Relaxed point defects in CaMgAl2Sn2N6 (Cm)

Each is one defect in a periodic cell, named by the atoms that it adds and removes. Nearby atoms may have rearranged, and its site needn't be the most stable one. Unless it was free, the lattice is the bulk crystal's, which may come from another functional.

N in place of one Al atom (Al11Ca6Mg6N37Sn12, charge -2, atomic moments summing to 1.3 μB), loosely relaxed in r2SCAN:
72
Lattice="0 -10.195 0 -8.8741 -5.0975 -0.0339 -0.0036 0 -10.6259" pbc="T T T"
Al -7.101 -11.651 -10.627
Ca -3.706 -10.645 -10.627
Al -6.952 -8.507 -10.573
Al -0.985 -8.537 -10.569
Al -3.974 -7.071 -10.564
Ca -1.22 -4.996 -10.625
Al -0.794 -1.534 -10.587
Ca -5.835 -4.031 -10.279
N -6.986 -11.88 -8.678
N -6.949 -8.459 -8.653
N -4.04 -6.846 -8.66
N -0.989 -1.653 -8.654
N -1.063 -8.445 -8.644
N -4.149 -3.428 -8.462
N -3.982 -10.25 -8.143
N -6.916 -5.021 -8.059
N -1.126 -5.045 -8.144
Sn -2.175 -3.242 -7.953
Sn -8.039 -13.48 -7.872
Mg -7.915 -10.148 -7.863
Sn -5.052 -8.499 -7.866
Sn -7.956 -6.812 -7.903
Sn -2.109 -6.836 -7.859
Sn -5.104 -11.964 -7.778
Mg -1.904 -10.174 -7.799
Mg -4.871 -5.149 -7.62
N -8.189 -13.142 -5.856
N -8.122 -7.143 -5.864
N -2.268 -2.95 -5.869
N -7.574 -10.151 -5.819
N -1.548 -10.161 -5.781
N -5.181 -8.18 -5.84
N -2.248 -7.141 -5.832
N -5.244 -12.227 -5.737
N -4.598 -5.121 -5.572
Ca -3.884 -10.235 -5.352
Ca -7.016 -5.03 -5.431
Ca -1.042 -5.018 -5.362
Al -6.964 -8.512 -5.251
Al -7.021 -11.8 -5.229
Al -1.042 -8.486 -5.231
Al -4.006 -6.841 -5.231
Al -4 -3.386 -5.225
Al -1.011 -1.653 -5.25
N -3.967 -7.012 -3.358
N -7.032 -11.887 -3.331
N -6.923 -8.427 -3.319
N -1.01 -8.419 -3.331
N -3.974 -3.323 -3.317
N -0.953 -1.755 -3.348
N -7.003 -5.033 -3.09
Mg -4.928 -5.163 -3.024
N -3.968 -10.274 -2.947
N -1.164 -5.068 -2.917
Mg -1.88 -10.198 -2.583
Sn -7.995 -13.538 -2.472
Sn -5.103 -11.967 -2.535
Mg -7.964 -10.132 -2.546
Sn -5.02 -8.563 -2.473
Sn -2.091 -6.862 -2.508
Sn -7.928 -6.77 -2.47
Sn -2.102 -3.25 -2.399
N -4.648 -5.573 -0.948
N -5.396 -12.116 -0.56
N -1.468 -10.148 -0.585
N -8.112 -13.173 -0.457
N -7.769 -10.05 -0.498
N -2.207 -7.232 -0.488
N -1.968 -2.831 -0.455
N -5.091 -8.481 -0.41
N -7.879 -6.971 -0.448
N -3.648 -4.928 -0.393

N in place of one Al atom (Al11Ca6Mg6N37Sn12, charge -4), loosely relaxed in r2SCAN:
72
Lattice="0 -10.195 0 -8.8741 -5.0975 -0.0339 -0.0036 0 -10.6259" pbc="T T T"
Al -7.108 -11.726 -10.642
Ca -3.66 -10.755 -10.613
Al -6.975 -8.552 -10.595
Ca -1.349 -4.977 -10.608
Al -0.733 -1.492 -10.582
Al -0.947 -8.588 -10.546
Ca -5.01 -3.949 -10.372
N -2.868 -3.081 -10.133
N -7.018 -11.879 -8.689
N -6.968 -8.493 -8.677
N -4.055 -6.824 -8.709
N -0.921 -1.635 -8.676
N -1.039 -8.53 -8.629
N -3.976 -10.269 -8.155
N -1.144 -5.104 -8.119
Sn -2.255 -3.258 -8.108
Sn -5.049 -8.507 -7.953
N -6.938 -5.095 -7.968
N -4.319 -3.502 -8.032
Sn -7.999 -13.541 -7.907
Mg -7.96 -10.178 -7.903
Sn -7.963 -6.857 -7.865
Sn -2.107 -6.897 -7.92
Mg -1.884 -10.225 -7.771
Sn -5.176 -11.929 -7.729
Mg -4.96 -5.276 -7.552
N -8.217 -13.162 -5.877
N -7.635 -10.17 -5.857
N -5.236 -8.204 -5.922
N -2.307 -7.209 -5.894
N -2.278 -2.961 -5.946
N -8.149 -7.172 -5.828
N -5.287 -12.146 -5.684
N -1.555 -10.184 -5.744
N -4.644 -5.178 -5.533
Ca -1.113 -5.062 -5.464
Ca -3.89 -10.196 -5.356
Ca -7.048 -5.045 -5.395
Al -4.051 -3.404 -5.384
Al -6.997 -8.555 -5.277
Al -4.049 -6.894 -5.259
Al -1.051 -1.699 -5.255
Al -7.086 -11.803 -5.234
Al -1.074 -8.484 -5.208
N -4.021 -7.135 -3.431
N -4.032 -3.306 -3.447
N -7.101 -11.908 -3.344
N -6.959 -8.493 -3.345
N -1.091 -8.362 -3.301
N -1.005 -1.794 -3.345
N -7.017 -5.056 -3.057
N -3.989 -10.291 -2.972
N -1.179 -5.104 -3.018
Mg -4.884 -5.196 -2.946
Sn -5.147 -11.972 -2.637
Mg -1.907 -10.192 -2.612
Sn -8.063 -13.558 -2.458
Mg -8.025 -10.174 -2.542
Sn -5.058 -8.604 -2.475
Sn -7.952 -6.813 -2.526
Sn -2.187 -3.349 -2.536
Sn -2.273 -6.756 -2.377
N -3.968 -5.457 -1.127
N -5.408 -12.058 -0.657
N -1.457 -10.169 -0.618
N -1.954 -2.766 -0.582
N -8.105 -13.222 -0.455
N -7.815 -10.103 -0.486
N -7.911 -7.056 -0.521
N -5.11 -8.408 -0.425
N -2.124 -7.271 -0.369
Al -3.938 -6.956 -0.038

N in place of one Al atom (Al11Ca6Mg6N37Sn12, charge -1, atomic moments summing to 0.7 μB), loosely relaxed in r2SCAN:
72
Lattice="0 -10.195 0 -8.8741 -5.0975 -0.0339 -0.0036 0 -10.6259" pbc="T T T"
Al -7.05 -11.719 -10.613
Ca -3.821 -10.613 -10.625
Al -6.936 -8.48 -10.559
Al -1.049 -8.522 -10.567
Ca -1.07 -5.042 -10.608
Ca -6.648 -4.668 -10.643
Al -0.84 -1.572 -10.572
Al -3.925 -7.102 -10.522
N -7.002 -11.879 -8.672
N -6.939 -8.433 -8.645
N -1.068 -8.423 -8.646
N -4.031 -6.857 -8.649
N -0.994 -1.699 -8.648
N -4.065 -3.439 -8.414
N -4.005 -10.248 -8.162
N -6.96 -5.025 -8.172
N -1.083 -5.067 -8.126
Sn -8.045 -13.469 -7.858
Mg -1.918 -10.179 -7.853
Mg -7.877 -10.148 -7.868
Sn -7.973 -6.813 -7.871
Sn -2.132 -3.279 -7.88
Sn -5.093 -12.004 -7.847
Sn -5.048 -8.5 -7.833
Sn -2.109 -6.827 -7.827
Mg -4.9 -5.115 -7.704
N -8.188 -13.142 -5.838
N -5.228 -12.234 -5.784
N -1.553 -10.165 -5.831
N -7.531 -10.136 -5.836
N -5.161 -8.179 -5.807
N -8.096 -7.11 -5.836
N -2.254 -7.133 -5.802
N -2.213 -2.979 -5.804
N -4.623 -5.112 -5.619
Ca -0.98 -5.057 -5.367
Ca -6.987 -5.009 -5.386
Al -6.984 -11.79 -5.264
Ca -3.883 -10.264 -5.35
Al -6.948 -8.502 -5.251
Al -1.06 -8.501 -5.253
Al -3.992 -3.391 -5.265
Al -0.997 -1.63 -5.253
Al -4.018 -6.809 -5.223
N -7.001 -11.868 -3.369
N -0.936 -1.689 -3.354
N -6.929 -8.408 -3.318
N -1.042 -8.447 -3.345
N -3.997 -6.927 -3.313
N -3.94 -3.313 -3.348
Mg -4.902 -5.09 -3.01
N -3.981 -10.274 -2.904
N -1.105 -5.098 -2.937
N -6.95 -4.993 -2.933
Sn -8.025 -13.457 -2.545
Sn -5.097 -12.007 -2.506
Mg -1.904 -10.195 -2.536
Mg -7.911 -10.134 -2.547
Sn -5.022 -8.544 -2.5
Sn -2.084 -6.855 -2.541
Sn -7.934 -6.77 -2.481
Sn -2.035 -3.263 -2.509
N -4.451 -5.383 -0.749
N -1.831 -2.961 -0.562
N -8.204 -13.136 -0.521
N -5.392 -12.26 -0.548
N -1.54 -10.166 -0.515
N -7.664 -10.063 -0.501
N -2.204 -7.165 -0.509
N -5.101 -8.374 -0.449
N -7.844 -6.869 -0.424
N -3.741 -4.649 -0.077

N in place of one Al atom (Al11Ca6Mg6N37Sn12, charge -3, atomic moments summing to 0.7 μB), loosely relaxed in r2SCAN:
72
Lattice="0 -10.195 0 -8.8741 -5.0975 -0.0339 -0.0036 0 -10.6259" pbc="T T T"
Al -7.048 -11.746 -10.62
Al -0.934 -8.627 -10.552
Al -6.979 -8.535 -10.594
Al -0.763 -1.505 -10.543
Ca -5.017 -4.007 -10.416
N -2.716 -3.42 -10.184
N -7.017 -11.876 -8.675
N -6.995 -8.482 -8.677
N -4.065 -6.794 -8.716
N -0.98 -1.653 -8.656
N -1.035 -8.538 -8.634
N -4 -10.219 -8.188
N -4.289 -3.466 -8.168
N -1.12 -5.127 -8.135
Sn -2.224 -3.304 -8.053
N -6.953 -5.091 -7.978
Sn -8.003 -13.531 -7.889
Mg -7.942 -10.179 -7.864
Sn -5.079 -8.464 -7.94
Sn -2.115 -6.907 -7.926
Sn -7.992 -6.845 -7.867
Sn -5.151 -11.914 -7.758
Mg -1.918 -10.216 -7.765
Mg -4.962 -5.217 -7.569
N -8.219 -13.162 -5.856
N -5.265 -8.165 -5.922
N -2.318 -7.212 -5.905
N -2.277 -3.002 -5.916
N -7.625 -10.172 -5.826
N -8.181 -7.169 -5.835
N -5.266 -12.147 -5.714
N -1.596 -10.189 -5.733
N -4.644 -5.142 -5.551
Ca -7.054 -5.059 -5.4
Ca -1.097 -5.1 -5.435
Ca -3.93 -10.159 -5.339
Al -7.021 -8.535 -5.277
Al -4.058 -6.866 -5.285
Al -4.048 -3.385 -5.333
Al -7.058 -11.81 -5.227
Al -1.088 -8.49 -5.208
Al -1.076 -1.701 -5.248
N -4.027 -7.119 -3.467
N -6.99 -8.459 -3.351
N -4.041 -3.287 -3.417
N -7.055 -11.912 -3.329
N -1.099 -8.355 -3.301
N -1.035 -1.795 -3.33
N -7.029 -5.053 -3.054
Mg -4.899 -5.191 -2.973
N -1.158 -5.116 -2.965
N -4.013 -10.251 -2.932
Sn -5.125 -11.954 -2.566
Mg -7.984 -10.173 -2.569
Mg -1.92 -10.184 -2.625
Sn -8.065 -13.543 -2.48
Sn -5.096 -8.549 -2.507
Sn -7.982 -6.794 -2.514
Sn -2.188 -3.375 -2.54
Sn -2.301 -6.764 -2.379
N -3.956 -5.48 -1.179
N -5.301 -12.049 -0.561
N -1.504 -10.213 -0.612
N -8.097 -13.211 -0.469
N -7.716 -10.122 -0.518
N -5.136 -8.346 -0.45
N -7.96 -7.072 -0.513
N -1.925 -2.875 -0.511
N -2.145 -7.335 -0.377
Ca -3.787 -10.366 -0.051
Al -3.937 -6.933 -0.041
Ca -1.135 -5.172 -0.007

N in place of one Sn atom (Al12Ca6Mg6N37Sn11, charge +1), loosely relaxed in r2SCAN:
72
Lattice="0 -10.195 0 -8.8741 -5.0975 -0.0339 -0.0036 0 -10.6259" pbc="T T T"
Al -7.055 -11.919 -10.6
Ca -3.914 -10.274 -10.62
Al -6.926 -8.567 -10.584
Al -3.949 -6.809 -10.59
Al -4.013 -3.458 -10.573
Al -0.906 -8.467 -10.544
Ca -6.857 -5.092 -10.474
Al -0.997 -1.641 -10.54
N -6.91 -8.554 -8.672
N -3.892 -6.977 -8.673
N -4.016 -3.392 -8.661
N -0.974 -1.765 -8.642
N -7.305 -12.147 -8.53
N -0.559 -8.166 -8.474
N -1.099 -5.001 -8.164
N -4.034 -10.325 -8.145
N -6.825 -5.249 -8.129
Mg -1.772 -10.194 -7.914
Mg -7.927 -10.128 -7.865
Sn -7.919 -6.888 -7.866
Mg -4.834 -5.195 -7.898
N -8.293 -12.857 -7.798
Sn -5.159 -12.085 -7.842
Sn -5.03 -8.51 -7.829
Sn -2.075 -6.75 -7.785
Sn -2.127 -3.241 -7.806
N -8.257 -12.938 -6.478
N -7.537 -10.164 -5.856
N -1.501 -10.162 -5.885
N -5.252 -12.356 -5.821
N -5.111 -8.211 -5.787
N -8.112 -7.185 -5.809
N -2.175 -7.081 -5.78
N -4.469 -5.129 -5.843
N -2.269 -2.921 -5.772
Ca -6.851 -5.029 -5.677
Ca -3.838 -10.329 -5.398
Al -6.925 -11.766 -5.334
Al -6.915 -8.527 -5.251
Al -1.089 -8.501 -5.344
Ca -0.983 -4.964 -5.313
Al -3.98 -6.783 -5.233
Al -4.003 -3.472 -5.231
Al -0.978 -1.62 -5.241
N -6.982 -11.963 -3.432
N -0.967 -8.437 -3.425
N -6.915 -8.499 -3.335
N -3.937 -6.878 -3.32
N -4.011 -3.36 -3.318
N -1.01 -1.688 -3.314
N -6.93 -5.132 -3.088
N -3.982 -10.255 -2.867
N -1.059 -5.046 -2.857
Sn -7.948 -13.613 -2.609
Sn -7.945 -6.86 -2.573
Mg -4.887 -5.135 -2.553
Sn -5.083 -11.976 -2.508
Mg -7.86 -10.209 -2.542
Mg -1.9 -10.162 -2.466
Sn -5.005 -8.475 -2.532
Sn -2.026 -6.845 -2.524
Sn -2.098 -3.274 -2.523
N -8.082 -13.306 -0.607
N -7.546 -10.237 -0.475
N -5.13 -8.2 -0.494
N -8.103 -7.162 -0.527
N -2.123 -7.131 -0.465
N -4.517 -5.137 -0.5
N -2.263 -2.937 -0.497
N -5.251 -12.286 -0.437
N -1.567 -10.121 -0.327
Ca -1.002 -4.998 -0.028

N in place of one Sn atom (Al12Ca6Mg6N37Sn11, charge -1), loosely relaxed in r2SCAN:
72
Lattice="0 -10.195 0 -8.8741 -5.0975 -0.0339 -0.0036 0 -10.6259" pbc="T T T"
Ca -3.768 -10.196 -10.565
Al -6.93 -8.579 -10.572
Al -1.086 -8.582 -10.593
Al -4.005 -6.775 -10.585
Al -4.022 -3.463 -10.553
Al -0.996 -1.675 -10.594
Al -7.05 -11.895 -10.54
Ca -6.932 -5.041 -10.424
N -1.396 -8.629 -8.816
N -6.912 -8.552 -8.667
N -3.961 -6.848 -8.676
N -0.998 -1.784 -8.674
N -4 -3.389 -8.64
N -7.157 -12.102 -8.357
N -1.07 -5.091 -8.186
N -4.034 -10.294 -8.112
N -6.827 -5.241 -8.107
Sn -5.002 -8.443 -7.871
Sn -1.991 -6.964 -7.934
Sn -7.932 -6.872 -7.889
Mg -4.834 -5.168 -7.858
Sn -5.076 -12.051 -7.762
Mg -1.848 -10.249 -7.833
Mg -7.91 -10.114 -7.816
Sn -2.088 -3.332 -7.843
N -8.169 -12.558 -7.557
N -8.059 -12.905 -6.287
N -2.19 -7.12 -5.859
N -7.492 -10.158 -5.794
N -1.468 -10.177 -5.796
N -5.127 -8.152 -5.824
N -8.103 -7.185 -5.837
N -4.506 -5.073 -5.796
N -2.206 -2.996 -5.802
N -5.106 -12.237 -5.717
Ca -6.89 -5.009 -5.68
Ca -3.832 -10.192 -5.398
Al -1.023 -8.469 -5.376
Ca -0.969 -5.061 -5.37
Al -6.903 -8.501 -5.253
Al -3.971 -6.75 -5.289
Al -0.963 -1.67 -5.252
Al -6.814 -11.738 -5.231
Al -3.955 -3.438 -5.201
N -0.935 -8.395 -3.463
N -3.971 -6.852 -3.369
N -6.934 -11.947 -3.348
N -6.908 -8.46 -3.329
N -3.979 -3.346 -3.283
N -0.981 -1.77 -3.347
N -6.971 -5.084 -3.066
N -3.989 -10.221 -2.919
N -1.038 -5.072 -2.906
Mg -1.877 -10.189 -2.658
Sn -2.055 -6.849 -2.594
Mg -4.918 -5.111 -2.573
Sn -7.977 -13.566 -2.532
Sn -5.036 -11.948 -2.465
Mg -7.846 -10.189 -2.544
Sn -4.999 -8.45 -2.526
Sn -7.949 -6.829 -2.548
Sn -2.065 -3.317 -2.509
N -1.507 -10.246 -0.663
N -2.233 -7.166 -0.59
N -8.167 -13.246 -0.52
N -7.557 -10.235 -0.471
N -5.14 -8.215 -0.488
N -8.079 -7.171 -0.515
N -4.6 -5.109 -0.516
N -2.234 -3.044 -0.473
N -5.222 -12.234 -0.391
Ca -1.002 -5.129 -0.023

N in place of one Sn atom (Al12Ca6Mg6N37Sn11, charge -3), loosely relaxed in r2SCAN:
72
Lattice="0 -10.195 0 -8.8741 -5.0975 -0.0339 -0.0036 0 -10.6259" pbc="T T T"
Al -4.045 -6.723 -10.552
Ca -0.991 -5.159 -10.612
Ca -7.003 -4.965 -10.561
Ca -3.852 -10.18 -10.504
Al -6.932 -8.54 -10.55
Al -4.015 -3.427 -10.522
Al -1.015 -1.691 -10.549
N -7.29 -12.612 -8.999
N -1.2 -8.482 -8.823
N -6.878 -8.542 -8.654
N -3.963 -6.775 -8.648
N -3.982 -3.272 -8.618
N -0.98 -1.79 -8.64
N -7.859 -13.312 -8.264
N -6.826 -5.283 -8.218
N -1.008 -5.109 -8.139
N -3.81 -10.092 -8.039
Sn -7.923 -6.898 -7.876
Sn -2.023 -6.94 -7.88
Mg -4.858 -5.063 -7.88
Sn -5.126 -11.774 -7.828
Mg -7.785 -10.199 -7.843
Mg -1.729 -10.141 -7.845
Sn -4.971 -8.392 -7.833
Sn -2.086 -3.333 -7.808
N -7.479 -10.194 -5.827
N -1.447 -10.199 -5.799
N -5.153 -8.128 -5.789
N -8.107 -7.198 -5.827
N -2.228 -7.177 -5.821
N -4.526 -5.054 -5.826
N -2.175 -3.047 -5.765
N -5.11 -12.194 -5.737
Ca -6.969 -4.939 -5.685
Ca -3.782 -10.16 -5.411
Ca -0.913 -5.171 -5.374
Al -6.92 -8.529 -5.259
Al -4.008 -6.718 -5.268
Al -3.97 -3.411 -5.251
N -8.114 -13.16 -5.153
Al -1.026 -8.518 -5.191
Al -0.97 -1.679 -5.242
Al -6.872 -11.795 -5.145
N -1.244 -8.499 -3.291
N -6.93 -8.45 -3.327
N -4.037 -6.787 -3.346
N -3.949 -3.359 -3.316
N -0.999 -1.762 -3.317
N -6.82 -11.75 -3.223
N -6.968 -5.082 -2.99
Sn -8.037 -13.475 -2.948
N -3.954 -10.168 -2.899
N -1.029 -5.112 -2.884
Sn -7.952 -6.805 -2.551
Sn -4.95 -11.923 -2.513
Mg -1.926 -10.227 -2.51
Mg -7.843 -10.142 -2.499
Sn -5.014 -8.432 -2.534
Sn -2.129 -6.846 -2.534
Mg -4.952 -5.064 -2.546
Sn -2.049 -3.356 -2.51
N -8.239 -13.188 -0.828
N -5.17 -12.222 -0.474
N -1.584 -10.251 -0.512
N -5.16 -8.171 -0.488
N -8.103 -7.158 -0.511
N -2.292 -7.122 -0.526
N -4.63 -5.063 -0.486
N -2.212 -3.076 -0.468
N -7.552 -10.199 -0.431
Al -7.018 -11.926 -0.239
Al -1.075 -8.527 -0.032

N in place of one Sn atom (Al12Ca6Mg6N37Sn11, charge -2, atomic moments summing to 0.7 μB), loosely relaxed in r2SCAN:
72
Lattice="0 -10.195 0 -8.8741 -5.0975 -0.0339 -0.0036 0 -10.6259" pbc="T T T"
Al -6.921 -8.588 -10.568
Al -1.086 -8.592 -10.615
Al -3.987 -6.77 -10.578
Al -0.988 -1.674 -10.596
Al -7.045 -11.894 -10.476
Ca -3.729 -10.176 -10.515
Al -4.018 -3.459 -10.55
Ca -6.923 -5.031 -10.421
N -1.53 -8.686 -8.877
N -6.906 -8.566 -8.664
N -3.932 -6.843 -8.672
N -1.001 -1.782 -8.674
N -4.009 -3.384 -8.64
N -7.154 -12.058 -8.383
N -1.067 -5.076 -8.203
N -4.052 -10.316 -8.085
N -6.809 -5.271 -8.128
Sn -4.985 -8.441 -7.879
Sn -1.92 -6.989 -7.934
Sn -7.926 -6.89 -7.893
Mg -4.819 -5.177 -7.859
Sn -5.141 -12.063 -7.767
Mg -1.864 -10.266 -7.801
Mg -7.887 -10.17 -7.805
Sn -2.098 -3.334 -7.849
N -8.238 -12.54 -7.531
N -8.075 -12.956 -6.193
N -2.178 -7.133 -5.862
N -1.502 -10.176 -5.767
N -7.486 -10.134 -5.773
N -5.125 -8.141 -5.832
N -8.106 -7.165 -5.837
N -4.5 -5.071 -5.797
N -2.212 -2.994 -5.805
N -5.145 -12.252 -5.718
Ca -6.908 -4.953 -5.721
Ca -3.87 -10.203 -5.409
Al -0.972 -8.468 -5.376
Ca -0.954 -5.079 -5.393
Al -6.901 -8.482 -5.255
Al -3.959 -6.75 -5.306
Al -0.969 -1.667 -5.253
Al -6.881 -11.762 -5.24
Al -3.967 -3.43 -5.208
N -0.932 -8.398 -3.451
N -3.967 -6.845 -3.379
N -6.934 -11.938 -3.335
N -6.898 -8.438 -3.326
N -3.98 -3.333 -3.285
N -0.975 -1.777 -3.349
N -6.968 -5.072 -3.054
N -3.991 -10.214 -2.928
N -1.033 -5.066 -2.918
Mg -1.878 -10.188 -2.69
Mg -7.835 -10.179 -2.556
Sn -2.048 -6.845 -2.61
Mg -4.914 -5.104 -2.582
Sn -7.975 -13.552 -2.519
Sn -5.042 -11.935 -2.454
Sn -4.99 -8.442 -2.523
Sn -7.947 -6.815 -2.544
Sn -2.065 -3.317 -2.513
N -1.491 -10.257 -0.698
N -2.222 -7.16 -0.609
N -8.164 -13.241 -0.504
N -7.545 -10.24 -0.484
N -5.126 -8.214 -0.482
N -8.071 -7.174 -0.511
N -4.588 -5.106 -0.524
N -2.224 -3.048 -0.474
N -5.212 -12.227 -0.385
Ca -0.985 -5.13 -0.022

N in place of one Sn atom (Al12Ca6Mg6N37Sn11, charge -4, atomic moments summing to 0.6 μB), loosely relaxed in r2SCAN:
72
Lattice="0 -10.195 0 -8.8741 -5.0975 -0.0339 -0.0036 0 -10.6259" pbc="T T T"
Al -6.903 -8.543 -10.571
Ca -0.894 -5.177 -10.566
Al -0.994 -1.696 -10.55
Ca -3.843 -10.219 -10.493
Al -4.012 -6.739 -10.544
Ca -6.968 -4.925 -10.523
Al -3.989 -3.461 -10.519
N -7.747 -12.003 -9.005
N -1.261 -8.551 -8.855
N -6.876 -8.582 -8.663
N -3.95 -6.822 -8.644
N -3.946 -3.338 -8.627
N -0.956 -1.79 -8.642
N -6.82 -5.241 -8.191
N -8.365 -12.597 -8.149
N -1.06 -5.079 -8.106
N -3.824 -10.18 -8.037
Sn -5.169 -11.897 -7.854
Sn -1.987 -6.96 -7.888
Sn -7.882 -6.889 -7.9
Mg -4.842 -5.104 -7.882
Mg -7.822 -10.25 -7.826
Mg -1.742 -10.177 -7.829
Sn -4.951 -8.457 -7.847
Sn -2.082 -3.319 -7.804
N -7.472 -10.209 -5.803
N -1.446 -10.217 -5.786
N -5.135 -8.156 -5.805
N -8.091 -7.209 -5.848
N -2.204 -7.202 -5.831
N -4.489 -5.08 -5.823
N -2.17 -3.038 -5.756
N -5.107 -12.241 -5.724
Ca -6.94 -4.941 -5.694
Ca -3.794 -10.227 -5.437
Ca -0.92 -5.181 -5.396
Al -6.905 -8.536 -5.271
Al -3.985 -6.751 -5.279
Al -1.015 -8.539 -5.184
Al -3.957 -3.432 -5.235
Al -0.947 -1.692 -5.243
N -8.101 -13.199 -5.123
Al -6.864 -11.827 -5.148
N -4.021 -6.815 -3.352
N -1.237 -8.511 -3.283
N -6.902 -8.431 -3.347
N -3.932 -3.38 -3.3
N -0.97 -1.779 -3.318
N -6.804 -11.774 -3.236
N -6.942 -5.088 -2.986
Sn -8.021 -13.488 -2.933
N -3.95 -10.203 -2.908
N -1.018 -5.123 -2.92
Mg -7.817 -10.142 -2.575
Sn -4.954 -11.95 -2.486
Mg -1.924 -10.248 -2.532
Sn -4.995 -8.463 -2.53
Sn -7.927 -6.804 -2.54
Sn -2.114 -6.85 -2.535
Mg -4.932 -5.088 -2.543
Sn -2.028 -3.37 -2.507
N -8.223 -13.191 -0.811
N -7.493 -10.152 -0.574
N -1.584 -10.273 -0.542
N -5.119 -8.183 -0.488
N -8.069 -7.133 -0.497
N -2.252 -7.105 -0.524
N -4.607 -5.09 -0.492
N -2.178 -3.102 -0.467
N -5.18 -12.26 -0.448
Al -7.049 -11.883 -0.164
Al -1.068 -8.554 -0.051

Ca in place of one N atom (Al12Ca7Mg6N35Sn12, charge +1), loosely relaxed in r2SCAN:
72
Lattice="0 -10.195 0 -8.8741 -5.0975 -0.0339 -0.0036 0 -10.6259" pbc="T T T"
Al -6.991 -11.824 -10.598
Al -6.995 -8.576 -10.6
Al -1.051 -8.544 -10.624
Al -4.072 -6.791 -10.585
Al -4.059 -3.402 -10.582
Al -1.051 -1.65 -10.628
N -6.998 -11.815 -8.702
N -7.009 -8.614 -8.708
N -0.955 -8.536 -8.713
N -3.993 -6.984 -8.698
N -3.962 -3.217 -8.685
N -0.941 -1.643 -8.714
N -3.981 -10.191 -8.182
Ca -5.237 -5.082 -8.199
N -1.25 -5.098 -8.056
Sn -2.071 -7.046 -8.013
Sn -2.04 -3.139 -8
Sn -7.877 -13.57 -7.905
Sn -5.109 -11.887 -7.886
Mg -7.95 -10.206 -7.864
Sn -5.126 -8.501 -7.884
Sn -7.841 -6.821 -7.937
Mg -1.891 -10.191 -7.846
Mg -2.818 -5.09 -6.516
N -7.422 -10.194 -5.884
N -8.221 -7.217 -5.867
N -2.303 -7.017 -5.875
N -2.292 -3.175 -5.868
N -8.239 -13.138 -5.842
N -5.215 -12.233 -5.846
N -1.645 -10.192 -5.794
N -5.22 -8.156 -5.841
N -4.659 -5.094 -5.807
Ca -3.984 -10.196 -5.395
Al -6.96 -11.861 -5.307
Al -6.974 -8.521 -5.313
Al -1.116 -8.483 -5.294
Ca -7.058 -5.096 -5.327
Al -1.102 -1.708 -5.302
Al -4.142 -6.816 -5.211
Al -4.137 -3.376 -5.207
Ca -0.629 -5.151 -5.14
N -6.993 -11.915 -3.396
N -7.001 -8.474 -3.401
N -1.117 -8.407 -3.381
N -1.11 -1.781 -3.386
N -4.075 -6.823 -3.316
N -4.07 -3.365 -3.314
N -4.056 -10.194 -2.93
N -7.067 -5.097 -2.879
N -1.102 -5.101 -2.804
Sn -8.082 -13.484 -2.606
Mg -1.972 -10.193 -2.637
Sn -8.079 -6.903 -2.605
Sn -5.108 -11.926 -2.533
Mg -7.868 -10.194 -2.535
Sn -5.115 -8.461 -2.543
Sn -2.162 -6.857 -2.509
Mg -4.982 -5.092 -2.49
Sn -2.153 -3.337 -2.518
N -8.182 -13.181 -0.58
N -7.562 -10.201 -0.569
N -1.569 -10.193 -0.609
N -8.184 -7.213 -0.583
N -5.208 -12.214 -0.513
N -5.22 -8.168 -0.525
N -2.275 -7.151 -0.474
N -2.269 -3.041 -0.482
N -4.712 -5.092 -0.378
Ca -7.102 -5.106 -0.205
Ca -3.893 -10.189 -0.051
Ca -0.97 -5.101 -0.057

Ca in place of one N atom (Al12Ca7Mg6N35Sn12, charge +3), loosely relaxed in r2SCAN:
72
Lattice="0 -10.195 0 -8.8741 -5.0975 -0.0339 -0.0036 0 -10.6259" pbc="T T T"
Al -6.968 -11.897 -10.57
Al -6.92 -8.553 -10.578
Al -4.005 -6.792 -10.566
Ca -0.956 -5.081 -10.6
Al -3.996 -3.48 -10.637
Al -0.994 -1.657 -10.626
Al -0.984 -8.559 -10.535
Ca -6.848 -5.107 -10.54
N -6.992 -11.989 -8.66
N -6.924 -8.471 -8.665
N -3.977 -6.861 -8.651
N -4.023 -3.389 -8.739
N -0.983 -1.713 -8.725
N -0.959 -8.439 -8.628
N -3.989 -10.225 -8.209
N -6.954 -5.105 -8.06
N -1.093 -5.03 -8.129
Sn -5.063 -11.978 -8.005
Mg -1.888 -10.187 -7.983
Sn -2.141 -3.217 -7.99
Mg -7.846 -10.218 -7.942
Sn -5.025 -8.457 -7.862
Sn -7.993 -6.886 -7.875
Sn -2.06 -6.864 -7.898
Mg -4.84 -5.114 -7.872
Sn -8.014 -13.512 -7.572
N -5.109 -12.331 -5.96
N -1.546 -10.27 -5.944
N -8.155 -7.285 -5.853
N -4.385 -5.146 -5.85
N -2.322 -2.84 -5.944
N -7.573 -10.289 -5.821
N -5.139 -8.2 -5.806
N -2.089 -7.132 -5.798
Ca -1.217 -4.7 -5.705
Ca -3.837 -10.357 -5.485
Ca -6.717 -5.317 -5.442
Al -6.57 -11.683 -5.263
Al -6.936 -8.598 -5.27
Al -3.924 -6.817 -5.258
Al -3.974 -3.457 -5.296
Al -1.002 -1.681 -5.275
Al -1.337 -8.716 -5.228
Ca -0.101 -6.567 -4.458
N -6.937 -12.001 -3.42
N -6.93 -8.515 -3.366
N -0.991 -8.458 -3.38
N -3.966 -6.902 -3.354
N -3.973 -3.39 -3.384
N -1.011 -1.781 -3.368
N -3.999 -10.249 -2.988
N -6.935 -5.174 -3.04
N -1.048 -5.161 -2.936
Sn -5.026 -8.495 -2.556
Sn -7.971 -6.903 -2.568
Mg -4.877 -5.145 -2.577
Sn -7.936 -13.684 -2.506
Sn -4.998 -11.998 -2.526
Mg -1.924 -10.253 -2.537
Sn -2.072 -3.364 -2.543
Mg -7.79 -10.147 -2.418
Sn -2.158 -6.893 -2.394
N -4.543 -5.144 -0.551
N -8.101 -13.283 -0.54
N -5.183 -12.278 -0.514
N -1.566 -10.188 -0.53
N -5.139 -8.197 -0.518
N -8.085 -7.161 -0.538
N -2.205 -3.043 -0.521
N -7.522 -10.22 -0.446
N -2.181 -7.158 -0.399
Ca -3.884 -10.224 -0.054
